Relaxed point defects in BaSi6ON8 (Imm2)

Each is one defect in a periodic cell, named by the atoms that it adds and removes. Nearby atoms may have rearranged, and its site needn't be the most stable one. Unless it was free, the lattice is the bulk crystal's, which may come from another functional.

One interstitial Cl atom (Ba4ClN32O4Si24, charge -1), loosely relaxed in r2SCAN:
65
Lattice="8.1203 0 4.8406 -8.1203 0 4.8406 0 -9.7166 0" pbc="T T T"
N -1.444 -6.994 1.002
N -1.417 -2.655 0.972
N 1.396 -2.668 1.026
N 1.385 -7.031 1.055
O -0.1 -4.843 1.497
N 1.878 -9.705 1.634
N -1.79 -9.698 1.748
Si -2.458 -8.165 1.813
Si 2.468 -8.158 1.818
Si -0.034 -6.422 1.813
Si -0.03 -3.257 1.788
Si -2.468 -1.525 1.799
Si 2.472 -1.541 1.799
Ba -4.059 -5.102 2.655
N 2.649 -7.538 3.45
N 5.47 -7.537 3.449
N -0.035 -2.84 3.447
N -5.456 -2.202 3.427
N -2.667 -2.205 3.427
N 2.633 -2.128 3.432
N 5.486 -2.129 3.432
N -5.457 -7.527 3.463
N -2.664 -7.526 3.463
N -0.041 -6.886 3.464
O 4.059 -9.696 3.739
N 1.752 -4.864 3.731
O -4.061 -0.01 3.84
Si -4.061 -8.165 4.229
Si 4.06 -8.148 4.216
Si 1.524 -6.422 4.176
Si 6.595 -6.422 4.177
N -6.116 -4.862 4.197
N -2 -4.863 4.196
Si -6.577 -3.26 4.234
Si -1.543 -3.26 4.235
Si 1.545 -3.282 4.169
Si 6.574 -3.282 4.17
Si -4.06 -1.589 4.2
Si 4.06 -1.544 4.209
Si -6.586 -6.46 4.266
Si -1.533 -6.461 4.266
Ba 0.007 -0.027 4.365
Cl 4.058 -4.297 4.92
N 1.444 -6.993 5.843
N 1.416 -2.655 5.812
N 4.06 -7.958 5.918
N -4.061 -7.861 5.91
N -1.386 -7.03 5.897
N -1.397 -2.668 5.867
N -4.06 -1.85 5.89
N 4.06 -1.586 5.918
O 0.098 -4.842 6.34
N -1.878 -9.705 6.476
N 1.792 -9.698 6.585
Si 0.03 -3.256 6.629
Si -2.472 -1.54 6.64
Si 2.468 -1.525 6.639
Si -2.468 -8.158 6.659
Si 2.458 -8.165 6.653
Si 0.034 -6.421 6.654
Ba -4.062 -4.874 6.913
N 0.041 -6.882 8.305
N 0.034 -2.842 8.289
N -1.756 -4.864 8.576
Ba -0.006 -0.027 9.205

One interstitial Cl atom (Ba4ClN32O4Si24, charge +1), loosely relaxed in r2SCAN:
65
Lattice="8.1203 0 4.8406 -8.1203 0 4.8406 0 -9.7166 0" pbc="T T T"
N -1.438 -7.058 1.05
N 1.375 -7.045 1.051
N -1.456 -2.691 1.051
N 1.356 -2.674 1.051
O -0.04 -4.867 1.413
N -1.956 -0.015 1.732
N 1.876 -0.003 1.734
Si -2.523 -8.157 1.839
Si 2.455 -8.149 1.839
Si -0.034 -6.428 1.816
Si -0.046 -3.307 1.816
Si -2.534 -1.585 1.838
Si 2.445 -1.577 1.838
N -2.669 -7.573 3.478
N 2.612 -7.556 3.475
N 5.451 -7.565 3.47
N -5.507 -7.545 3.469
N -0.033 -6.698 3.506
N -0.045 -3.035 3.506
N -5.526 -2.172 3.471
N -2.688 -2.174 3.476
N 2.592 -2.163 3.477
N 5.432 -2.184 3.467
O -4.122 -0.008 3.867
Ba -0.05 -0.01 3.859
O 4.04 -0.009 3.866
N -2.241 -4.873 4.096
N 2.165 -4.861 4.101
N 5.855 -4.873 4.149
Si -4.096 -8.154 4.234
Si 4.03 -8.155 4.231
N -5.931 -4.86 4.155
Si -4.107 -1.578 4.234
Si 4.018 -1.579 4.23
Si -6.566 -6.401 4.261
Si -1.623 -6.413 4.255
Si 1.556 -6.406 4.255
Si 6.5 -6.41 4.258
Si -6.577 -3.323 4.261
Si -1.634 -3.328 4.255
Si 1.546 -3.321 4.255
Si 6.488 -3.332 4.258
N -4.103 -7.862 5.921
N 4.036 -7.866 5.92
N -1.456 -7.017 5.898
N 1.393 -7.009 5.898
N -1.47 -2.726 5.898
N 1.378 -2.714 5.897
N -4.115 -1.87 5.921
N 4.024 -1.867 5.919
O -0.037 -4.867 6.234
N -2.047 -0.012 6.472
N 1.969 -0.003 6.485
Si -2.539 -8.113 6.666
Si 2.474 -8.101 6.669
Si -0.034 -6.424 6.662
Si -0.044 -3.309 6.662
Si -2.549 -1.626 6.666
Si 2.463 -1.626 6.669
Cl -0.021 -0.01 6.669
Ba -4.097 -4.869 6.805
Ba 4.024 -4.865 6.813
N -0.032 -6.661 8.357
N -0.044 -3.073 8.357
Ba -0.039 -0.005 9.591

One interstitial Cl atom (Ba4ClN32O4Si24, atomic moments summing to 0.8 μB), loosely relaxed in r2SCAN:
65
Lattice="8.1203 0 4.8406 -8.1203 0 4.8406 0 -9.7166 0" pbc="T T T"
N -1.432 -7.007 1.008
N 1.403 -7.018 1.043
N -1.433 -2.684 1.01
N 1.401 -2.67 1.044
O -0.063 -4.845 1.524
N -1.825 -9.703 1.738
N 1.877 -9.702 1.659
Si -2.472 -8.158 1.817
Si 2.471 -8.154 1.82
Si -0.021 -6.429 1.804
Si -0.022 -3.261 1.805
Si -2.472 -1.53 1.817
Si 2.47 -1.534 1.82
Ba -4.058 -4.836 2.498
N -5.455 -2.186 3.45
N -2.671 -2.189 3.45
N -5.454 -7.502 3.45
N -2.67 -7.501 3.451
N 2.645 -7.54 3.452
N 5.478 -7.542 3.452
N -0.038 -6.844 3.466
N -0.039 -2.847 3.466
N 2.644 -2.146 3.453
N 5.477 -2.147 3.453
O -4.061 -9.703 3.843
O 4.06 -9.702 3.788
N 1.752 -4.844 3.835
N 6.366 -4.844 3.842
Si -4.062 -8.135 4.221
Si 4.061 -8.139 4.222
Si 1.524 -6.451 4.196
Si 6.597 -6.452 4.198
N -6.064 -4.844 4.182
N -2.054 -4.845 4.182
Si 1.523 -3.236 4.196
Si 6.596 -3.236 4.198
Si -4.062 -1.555 4.222
Si 4.06 -1.548 4.222
Si -6.568 -6.436 4.251
Si -1.553 -6.437 4.25
Si -6.569 -3.252 4.251
Si -1.554 -3.252 4.251
Ba -0.003 -9.705 4.368
Cl 4.062 -4.85 4.598
N 1.432 -7.006 5.849
N 1.432 -2.684 5.85
N -4.06 -7.851 5.908
N 4.061 -7.949 5.92
N -1.402 -7.021 5.883
N -1.402 -2.668 5.884
N -4.061 -1.837 5.909
N 4.06 -1.738 5.92
O 0.06 -4.845 6.364
N -1.875 -9.703 6.502
N 1.823 -9.702 6.574
Si 0.021 -6.428 6.644
Ba -4.067 -4.841 6.595
Si 0.021 -3.262 6.644
Si -2.472 -8.155 6.661
Si 2.473 -8.158 6.656
Si -2.471 -1.534 6.661
Si 2.472 -1.53 6.655
N 0.038 -6.841 8.305
N 0.037 -2.848 8.306
Ba 0.008 -9.704 9.232
